Relaxed structures from a DFT study of Rh(cyclo[CH2CH2CHCHCH2CHCHCH]) adsorbed on Rh(211)

They can include metastable forms and reference structures, such as a clean host or a free molecule. Learned potentials proposed many of the starting structures, and made any amorphous part.

A slab (C8H11Rh73), relaxed in rev-vdW-DF2 with the first 36 atoms held:
92
Lattice="10.4379 0 0 -2.0876 10.227 0 0 0 27.5" pbc="T T F"
Rh 9.394 0.852 6
Rh 7.307 2.557 6
Rh 5.219 4.261 6
Rh 3.131 5.966 6
Rh 1.044 7.67 6
Rh -1.044 9.375 6
Rh 3.479 0 6.778
Rh 1.392 1.704 6.778
Rh -0.696 3.409 6.778
Rh 7.654 5.114 6.778
Rh 5.567 6.818 6.778
Rh 3.479 8.523 6.778
Rh 5.915 0.852 7.556
Rh 3.827 2.557 7.556
Rh 1.74 4.261 7.556
Rh -0.348 5.966 7.556
Rh 8.002 7.67 7.556
Rh 5.915 9.375 7.556
Rh 0 0 8.334
Rh 8.35 1.704 8.334
Rh 6.263 3.409 8.334
Rh 4.175 5.114 8.334
Rh 2.088 6.818 8.334
Rh 0 8.523 8.334
Rh 2.436 0.852 9.112
Rh 0.348 2.557 9.112
Rh 8.698 4.261 9.112
Rh 6.611 5.966 9.112
Rh 4.523 7.67 9.112
Rh 2.436 9.375 9.112
Rh 6.959 0 9.89
Rh 4.871 1.704 9.89
Rh 2.783 3.409 9.89
Rh 0.696 5.114 9.89
Rh -1.392 6.818 9.89
Rh 6.959 8.523 9.89
Rh 9.375 0.84 10.644
Rh 7.296 2.546 10.656
Rh 5.213 4.255 10.652
Rh 3.124 5.947 10.653
Rh 1.034 7.653 10.657
Rh -1.058 9.358 10.651
Rh 1.372 1.681 11.403
Rh 9.72 3.387 11.408
Rh 7.638 5.096 11.4
Rh 5.555 6.794 11.406
Rh 3.465 8.498 11.396
Rh 1.373 10.21 11.399
Rh 5.915 0.857 12.174
Rh 3.828 2.556 12.174
Rh 1.73 4.26 12.188
Rh -0.36 5.971 12.192
Rh 8.005 7.658 12.203
Rh 5.924 9.355 12.192
Rh 0.002 0.01 13.011
Rh 8.349 1.695 13.031
Rh 6.265 3.411 13.047
Rh 4.176 5.112 13.049
Rh 2.08 6.814 13.022
Rh 0.027 8.517 13.001
Rh 2.419 0.832 13.743
Rh 0.336 2.542 13.712
Rh 8.689 4.259 13.691
Rh 6.598 5.959 13.7
Rh 4.507 7.66 13.697
Rh 2.448 9.366 13.694
Rh 4.832 1.657 14.413
Rh 2.747 3.357 14.413
Rh 0.682 5.05 14.417
Rh 4.82 10.195 14.412
Rh 6.915 8.568 14.452
Rh -1.367 6.759 14.562
Rh -1.132 9.339 15.253
H 1.411 8.745 15.877
C 0.518 8.646 16.515
H 6.964 8.596 16.521
H 7.479 6.245 16.642
C -0.797 6.41 16.644
C 8.324 6.939 16.554
H 2.66 0.536 16.737
C 8.057 8.388 16.737
H -0.709 5.341 16.875
H 1.305 6.707 16.876
C 0.007 9.863 17.007
C 0.376 7.254 17.106
H 0.627 0.804 17.981
C 8.38 8.952 18.145
C -0.984 10.047 18.125
H 0.33 7.323 18.213
H 7.46 9.345 18.605
H 8.705 8.112 18.78
H -0.464 10.102 19.101

A slab (C8H11Rh73), relaxed in rev-vdW-DF2 with the first 36 atoms held:
92
Lattice="10.4379 0 0 -2.0876 10.227 0 0 0 27.5" pbc="T T F"
Rh 9.394 0.852 6
Rh 7.307 2.557 6
Rh 5.219 4.261 6
Rh 3.131 5.966 6
Rh 1.044 7.67 6
Rh -1.044 9.375 6
Rh 3.479 0 6.778
Rh 1.392 1.704 6.778
Rh -0.696 3.409 6.778
Rh 7.654 5.114 6.778
Rh 5.567 6.818 6.778
Rh 3.479 8.523 6.778
Rh 5.915 0.852 7.556
Rh 3.827 2.557 7.556
Rh 1.74 4.261 7.556
Rh -0.348 5.966 7.556
Rh 8.002 7.67 7.556
Rh 5.915 9.375 7.556
Rh 0 0 8.334
Rh 8.35 1.704 8.334
Rh 6.263 3.409 8.334
Rh 4.175 5.114 8.334
Rh 2.088 6.818 8.334
Rh 0 8.523 8.334
Rh 2.436 0.852 9.112
Rh 0.348 2.557 9.112
Rh 8.698 4.261 9.112
Rh 6.611 5.966 9.112
Rh 4.523 7.67 9.112
Rh 2.436 9.375 9.112
Rh 6.959 0 9.89
Rh 4.871 1.704 9.89
Rh 2.783 3.409 9.89
Rh 0.696 5.114 9.89
Rh -1.392 6.818 9.89
Rh 6.959 8.523 9.89
Rh 5.199 4.248 10.646
Rh 9.383 0.835 10.66
Rh 7.293 2.539 10.652
Rh 3.121 5.955 10.655
Rh 1.038 7.664 10.652
Rh -1.051 9.357 10.653
Rh 1.379 1.679 11.399
Rh 9.723 3.392 11.399
Rh 7.635 5.09 11.402
Rh 5.545 6.796 11.408
Rh 3.462 8.505 11.402
Rh 1.381 10.204 11.407
Rh 5.918 0.838 12.204
Rh 3.839 2.538 12.196
Rh 1.743 4.264 12.175
Rh -0.345 5.966 12.173
Rh 7.994 7.67 12.186
Rh 5.9 9.38 12.196
Rh 8.378 1.701 13.007
Rh 6.268 3.421 13.007
Rh 4.175 5.104 13.031
Rh 2.09 6.817 13.046
Rh 0 8.521 13.047
Rh 8.343 10.223 13.021
Rh 2.424 0.844 13.699
Rh 0.36 2.549 13.694
Rh 8.685 4.244 13.745
Rh 6.601 5.951 13.711
Rh 4.513 7.667 13.694
Rh 2.42 9.359 13.699
Rh 2.732 3.38 14.413
Rh 0.659 5.067 14.413
Rh 9.009 6.767 14.414
Rh 6.946 8.457 14.414
Rh 4.829 1.736 14.464
Rh 4.891 10.162 14.57
Rh 7.204 2.545 15.252
H 9.778 2.211 15.943
H 4.685 1.51 16.316
C 8.884 1.921 16.517
H 7.637 10.192 16.486
C 6.278 0.137 16.595
C 5.823 1.555 16.575
C 5.532 9.891 16.64
H 3.407 9.608 16.744
C 8.861 0.475 16.949
H 5.633 8.829 16.901
H 8.544 3.975 17.04
C 8.176 2.949 17.163
H 5.342 3.383 17.587
C 5.824 2.425 17.84
H 9.036 0.418 18.046
C 7.251 2.675 18.332
H 5.208 1.951 18.629
H 7.609 1.791 18.888
H 7.264 3.521 19.035

A slab (C8H11Rh73), relaxed in rev-vdW-DF2 with the first 36 atoms held:
92
Lattice="10.4379 0 0 -2.0876 10.227 0 0 0 27.5" pbc="T T F"
Rh 9.394 0.852 6
Rh 7.307 2.557 6
Rh 5.219 4.261 6
Rh 3.131 5.966 6
Rh 1.044 7.67 6
Rh -1.044 9.375 6
Rh 3.479 0 6.778
Rh 1.392 1.704 6.778
Rh -0.696 3.409 6.778
Rh 7.654 5.114 6.778
Rh 5.567 6.818 6.778
Rh 3.479 8.523 6.778
Rh 5.915 0.852 7.556
Rh 3.827 2.557 7.556
Rh 1.74 4.261 7.556
Rh -0.348 5.966 7.556
Rh 8.002 7.67 7.556
Rh 5.915 9.375 7.556
Rh 0 0 8.334
Rh 8.35 1.704 8.334
Rh 6.263 3.409 8.334
Rh 4.175 5.114 8.334
Rh 2.088 6.818 8.334
Rh 0 8.523 8.334
Rh 2.436 0.852 9.112
Rh 0.348 2.557 9.112
Rh 8.698 4.261 9.112
Rh 6.611 5.966 9.112
Rh 4.523 7.67 9.112
Rh 2.436 9.375 9.112
Rh 6.959 0 9.89
Rh 4.871 1.704 9.89
Rh 2.783 3.409 9.89
Rh 0.696 5.114 9.89
Rh -1.392 6.818 9.89
Rh 6.959 8.523 9.89
Rh 9.373 0.847 10.633
Rh 1.039 7.649 10.633
Rh 7.29 2.546 10.652
Rh 5.212 4.251 10.653
Rh 3.124 5.95 10.655
Rh -1.059 9.36 10.658
Rh 1.38 1.682 11.404
Rh 9.722 3.393 11.401
Rh 7.632 5.099 11.406
Rh 5.554 6.797 11.403
Rh 3.464 8.497 11.406
Rh 1.371 10.204 11.408
Rh 5.923 0.842 12.195
Rh 3.827 2.553 12.178
Rh 1.743 4.262 12.177
Rh -0.362 5.974 12.183
Rh 7.986 7.67 12.224
Rh 5.92 9.368 12.18
Rh -0.001 0.024 13.006
Rh 8.363 1.7 13.008
Rh 6.266 3.398 13.045
Rh 4.177 5.111 13.047
Rh 2.081 6.814 13.028
Rh 0.031 8.514 13.006
Rh 0.334 2.564 13.701
Rh 8.694 4.262 13.701
Rh 6.598 5.934 13.704
Rh 4.51 7.653 13.692
Rh 2.433 9.363 13.704
Rh 2.426 0.84 13.763
Rh 4.83 1.659 14.417
Rh 2.743 3.369 14.417
Rh 0.671 5.063 14.411
Rh 4.83 10.215 14.422
Rh -1.373 6.802 14.462
Rh 6.893 8.495 14.548
Rh -1.159 9.331 15.237
H 10.001 1.198 16.001
H 7.854 0.017 16.348
C 6.731 9.664 16.343
C 10.068 0.216 16.497
H -0.715 6.835 16.474
C 6.669 8.284 16.693
C -1.216 7.799 16.768
H 5.685 7.858 16.915
H 0.783 8.571 16.922
C -0.27 8.816 17.105
H 7.631 6.493 17.329
C 7.834 7.574 17.365
C 0.172 0.314 17.938
H 2.335 0.487 17.872
C -0.509 9.941 18.08
H 0.191 1.373 18.24
H 7.84 7.849 18.44
H 7.822 10.04 18.624
H -0.328 9.604 19.12

A slab (C8H11Rh73), relaxed in rev-vdW-DF2 with the first 36 atoms held:
92
Lattice="10.4379 0 0 -2.0876 10.227 0 0 0 27.5" pbc="T T F"
Rh 9.394 0.852 6
Rh 7.307 2.557 6
Rh 5.219 4.261 6
Rh 3.131 5.966 6
Rh 1.044 7.67 6
Rh -1.044 9.375 6
Rh 3.479 0 6.778
Rh 1.392 1.704 6.778
Rh -0.696 3.409 6.778
Rh 7.654 5.114 6.778
Rh 5.567 6.818 6.778
Rh 3.479 8.523 6.778
Rh 5.915 0.852 7.556
Rh 3.827 2.557 7.556
Rh 1.74 4.261 7.556
Rh -0.348 5.966 7.556
Rh 8.002 7.67 7.556
Rh 5.915 9.375 7.556
Rh 0 0 8.334
Rh 8.35 1.704 8.334
Rh 6.263 3.409 8.334
Rh 4.175 5.114 8.334
Rh 2.088 6.818 8.334
Rh 0 8.523 8.334
Rh 2.436 0.852 9.112
Rh 0.348 2.557 9.112
Rh 8.698 4.261 9.112
Rh 6.611 5.966 9.112
Rh 4.523 7.67 9.112
Rh 2.436 9.375 9.112
Rh 6.959 0 9.89
Rh 4.871 1.704 9.89
Rh 2.783 3.409 9.89
Rh 0.696 5.114 9.89
Rh -1.392 6.818 9.89
Rh 6.959 8.523 9.89
Rh 5.214 4.242 10.641
Rh 9.386 0.843 10.662
Rh 7.297 2.538 10.661
Rh 3.126 5.95 10.657
Rh 1.033 7.66 10.651
Rh -1.058 9.364 10.654
Rh 1.375 1.685 11.397
Rh 9.729 3.389 11.396
Rh 7.637 5.09 11.391
Rh 5.539 6.797 11.413
Rh 3.47 8.497 11.41
Rh 1.373 10.208 11.396
Rh 5.92 0.841 12.186
Rh 3.825 2.558 12.186
Rh 1.741 4.256 12.178
Rh -0.345 5.957 12.178
Rh 7.997 7.676 12.176
Rh 5.9 9.377 12.193
Rh 10.429 0 13.041
Rh 8.345 1.693 13.046
Rh 6.258 3.397 13.03
Rh 2.076 6.848 13.005
Rh -0.011 8.521 13.03
Rh 4.187 5.103 13.064
Rh 2.417 0.849 13.704
Rh 0.348 2.55 13.706
Rh 8.688 4.234 13.694
Rh 6.649 5.909 13.678
Rh 2.391 9.397 13.679
Rh 4.549 7.633 13.821
Rh 4.822 1.676 14.42
Rh 2.755 3.39 14.445
Rh 0.673 5.08 14.432
Rh 9.037 6.756 14.408
Rh 6.982 8.459 14.426
Rh 4.772 10.16 14.503
Rh 3.065 6.004 15.258
C 5.208 7.723 15.916
H 1.304 7.919 15.945
H 5.503 5.602 16.063
H 6.354 7.84 16.086
C 4.481 8.945 16.264
C 4.799 6.378 16.414
C 2.207 7.611 16.487
H 2.524 9.703 16.738
H 5.09 9.708 16.796
C 3.099 8.777 16.901
H 1.133 5.877 17.155
C 2.111 6.374 17.167
C 4.52 6.273 17.926
H 3.26 8.717 17.997
C 3.058 5.907 18.241
H 2.958 4.813 18.323
H 5.189 5.511 18.355
H 4.79 7.224 18.412
H 2.759 6.315 19.226

A slab (C8H11Rh73), relaxed in rev-vdW-DF2 with the first 36 atoms held:
92
Lattice="10.4379 0 0 -2.0876 10.227 0 0 0 27.5" pbc="T T F"
Rh 9.394 0.852 6
Rh 7.307 2.557 6
Rh 5.219 4.261 6
Rh 3.131 5.966 6
Rh 1.044 7.67 6
Rh -1.044 9.375 6
Rh 3.479 0 6.778
Rh 1.392 1.704 6.778
Rh -0.696 3.409 6.778
Rh 7.654 5.114 6.778
Rh 5.567 6.818 6.778
Rh 3.479 8.523 6.778
Rh 5.915 0.852 7.556
Rh 3.827 2.557 7.556
Rh 1.74 4.261 7.556
Rh -0.348 5.966 7.556
Rh 8.002 7.67 7.556
Rh 5.915 9.375 7.556
Rh 0 0 8.334
Rh 8.35 1.704 8.334
Rh 6.263 3.409 8.334
Rh 4.175 5.114 8.334
Rh 2.088 6.818 8.334
Rh 0 8.523 8.334
Rh 2.436 0.852 9.112
Rh 0.348 2.557 9.112
Rh 8.698 4.261 9.112
Rh 6.611 5.966 9.112
Rh 4.523 7.67 9.112
Rh 2.436 9.375 9.112
Rh 6.959 0 9.89
Rh 4.871 1.704 9.89
Rh 2.783 3.409 9.89
Rh 0.696 5.114 9.89
Rh -1.392 6.818 9.89
Rh 6.959 8.523 9.89
Rh 7.297 2.538 10.646
Rh 9.386 0.84 10.655
Rh 5.204 4.245 10.653
Rh 3.116 5.952 10.658
Rh 1.027 7.659 10.653
Rh -1.048 9.368 10.651
Rh 1.378 1.686 11.4
Rh 9.726 3.384 11.408
Rh 7.635 5.09 11.403
Rh 5.553 6.794 11.4
Rh 3.458 8.503 11.395
Rh 1.371 10.21 11.404
Rh 5.897 0.857 12.187
Rh 3.812 2.56 12.194
Rh 1.752 4.247 12.204
Rh -0.347 5.957 12.186
Rh 8.001 7.67 12.173
Rh 5.92 9.376 12.172
Rh 0.001 0.001 13.046
Rh 8.343 1.699 13.031
Rh 6.274 3.413 13.015
Rh 4.163 5.136 13.011
Rh 2.086 6.807 13.021
Rh -0.002 8.524 13.048
Rh 2.431 0.838 13.696
Rh 0.344 2.544 13.69
Rh 8.688 4.246 13.711
Rh 6.596 5.945 13.746
Rh 4.513 7.683 13.69
Rh 2.429 9.358 13.696
Rh 4.901 1.677 14.425
Rh 0.631 5.086 14.415
Rh 9.003 6.772 14.413
Rh 6.919 8.475 14.411
Rh 4.846 10.174 14.411
Rh 2.718 3.403 14.598
Rh 5.212 4.169 15.261
H 2.644 6.326 15.796
H 4.999 6.769 16.19
H 2.79 1.566 16.531
C 3.117 2.613 16.589
C 4.543 5.86 16.608
C 2.08 3.586 16.681
H 5.095 1.84 16.801
C 4.552 2.806 16.831
H 1.079 3.146 16.759
C 3.062 6.033 16.783
C 5.457 4.996 17.228
H 6.503 5.322 17.275
C 2.177 4.934 17.376
H 1.157 5.355 17.407
H 2.93 6.938 17.412
C 5.076 3.725 17.951
H 5.974 3.274 18.395
H 2.452 4.756 18.432
H 4.343 3.864 18.763
